Relaxed surfaces of InGa2Ir3 (P-3m1)

Miller indices refer to the conventional cell with roughly a = 4.4 Å, c = 5.5 Å. A slab's termination, or an adsorbate's site, needn't be the most stable one. Unless it was free, the lattice is the bulk crystal's, which may come from another functional.

A (01-12) slab (10 Ga, 5 In and 15 Ir atoms), relaxed in r2SCAN:
30
Lattice="4.3403 0 0 0 9.3132 0 0 0 23.5414" pbc="T T F"
In 0 9.151 6.938
Ga 0 3 7.254
Ga 0 6.078 7.266
Ir 2.17 1.442 7.472
Ir 2.17 4.619 7.518
Ir 2.17 7.524 7.565
Ga 2.17 9.182 9.48
In 2.17 2.969 9.575
Ir 0 4.582 9.588
Ga 2.17 6.084 9.607
Ir 0 7.687 9.617
Ir 0 1.313 9.7
Ga 0 2.956 11.742
Ir 2.17 7.707 11.677
Ir 2.17 1.412 11.771
In 0 6.068 11.771
Ga 0 9.181 11.8
Ir 2.17 4.43 11.865
Ir 0 1.51 13.841
Ir 0 4.45 13.925
Ga 2.17 6.053 13.934
Ir 0 7.555 13.953
In 2.17 9.168 13.966
Ga 2.17 2.955 14.061
Ir 2.17 4.612 15.977
Ir 2.17 7.517 16.023
Ir 2.17 1.381 16.07
Ga 0 6.058 16.276
Ga 0 9.137 16.287
In 0 2.986 16.603

A (01-11) slab (20 Ga, 10 In and 30 Ir atoms), relaxed in r2SCAN:
60
Lattice="7.0042 0 0 2.6896 8.2535 0 0 0 29.8543" pbc="T T F"
Ir 5.018 7.502 7.655
Ga 5.387 5.059 7.836
Ga 4.05 1.008 7.851
In 6.87 0.093 8.13
In 8.266 4.105 8.248
Ir 5.933 2.639 8.499
Ir 7.472 6.671 8.514
Ir 3.21 5.769 9.243
Ir 1.919 1.679 9.26
Ga 3.84 3.33 9.606
Ga 5.343 7.371 9.977
Ir 4.851 0.689 10.398
Ir 6.164 4.843 10.397
Ga 6.861 2.311 10.774
Ga 8.227 6.463 10.825
Ir 1.789 3.964 11.357
Ir 3.169 8.112 11.44
In 2.668 1.443 11.802
In 3.965 5.522 11.79
Ir 4.824 2.997 12.297
Ir 6.131 7.127 12.377
Ga 5.441 0.508 12.891
Ga 6.795 4.634 12.883
Ir 7.531 2.133 13.394
Ir 8.844 6.225 13.398
Ga 2.587 3.722 13.845
Ga 3.934 7.848 13.869
Ir 3.185 1.241 14.491
Ir 4.528 5.376 14.465
In 5.373 2.819 14.889
In 6.73 6.932 14.965
Ir 6.229 0.256 15.363
Ir 7.575 4.375 15.389
Ga 1.165 1.903 15.985
Ga 2.512 6.029 16.009
Ir 3.259 3.526 16.456
Ir 4.572 7.618 16.46
Ga 3.972 0.99 16.963
Ga 5.308 5.116 16.972
Ir 5.972 2.624 17.477
Ir 7.279 6.754 17.557
In 6.746 0.054 18.052
In 8.138 4.229 18.064
Ir 1.93 1.639 18.414
Ir 3.31 5.787 18.497
Ga 3.877 3.288 19.029
Ga 5.242 7.44 19.081
Ir 4.562 0.809 19.456
Ir 5.939 4.908 19.457
Ga 6.761 2.38 19.877
Ga 8.263 6.421 20.249
Ir 1.889 3.982 20.612
Ir 3.18 8.072 20.594
Ir 4.631 3.079 21.34
Ir 6.17 7.112 21.355
In 3.837 5.646 21.607
In 2.544 1.404 21.724
Ga 5.364 0.489 22.004
Ga 6.716 4.691 22.018
Ir 7.085 2.249 22.199

A (11-20) slab (10 Ga, 5 In and 15 Ir atoms), relaxed in r2SCAN:
30
Lattice="5.4973 0 0 0 7.5177 0 0 0 23.0207" pbc="T T F"
In 0 0 6.735
Ga 1.817 2.513 7.101
Ga 3.681 5.005 7.101
Ir 4.427 2.507 7.295
Ir 1.07 5.011 7.295
Ir 2.749 0 7.35
Ga 3.687 1.246 9.325
In 0 3.759 9.348
Ga 1.81 6.271 9.325
Ir 0.999 1.244 9.371
Ir 4.499 6.274 9.371
Ir 2.749 3.759 9.462
In 0 0 11.51
Ir 2.749 0 11.51
Ga 1.805 2.476 11.51
Ir 4.459 2.482 11.51
Ir 1.038 5.036 11.51
Ga 3.693 5.042 11.51
Ir 0.999 1.244 13.65
Ir 2.749 3.759 13.559
Ir 4.499 6.274 13.65
Ga 3.687 1.246 13.696
In 0 3.759 13.672
Ga 1.81 6.271 13.696
Ir 2.749 0 15.67
Ir 4.427 2.507 15.726
Ir 1.07 5.011 15.726
Ga 1.817 2.513 15.919
Ga 3.681 5.005 15.919
In 0 0 16.286

A (0001) slab (6 Ga, 3 In and 9 Ir atoms), relaxed in r2SCAN with the first 8 atoms held:
18
Lattice="4.3403 0 0 -2.1702 3.7588 0 0 0 29.7136" pbc="T T F"
In 0 0 11.549
Ir 0 2.506 12.667
Ga 2.17 1.253 13.354
Ir 0 0 14.298
Ga 0 2.506 15.241
Ir 2.17 1.253 15.928
In 0 0 17.046
Ir 0 2.506 18.165
Ir 0 2.506 7.449
Ga 2.17 1.253 7.807
Ir 0 0 8.868
Ga 0 2.506 9.835
Ir 2.17 1.253 10.602
Ga 2.17 1.253 18.92
Ir 0 0 19.75
Ga 0 2.506 20.87
Ir 2.17 1.253 21.426
In 0 0 22.628
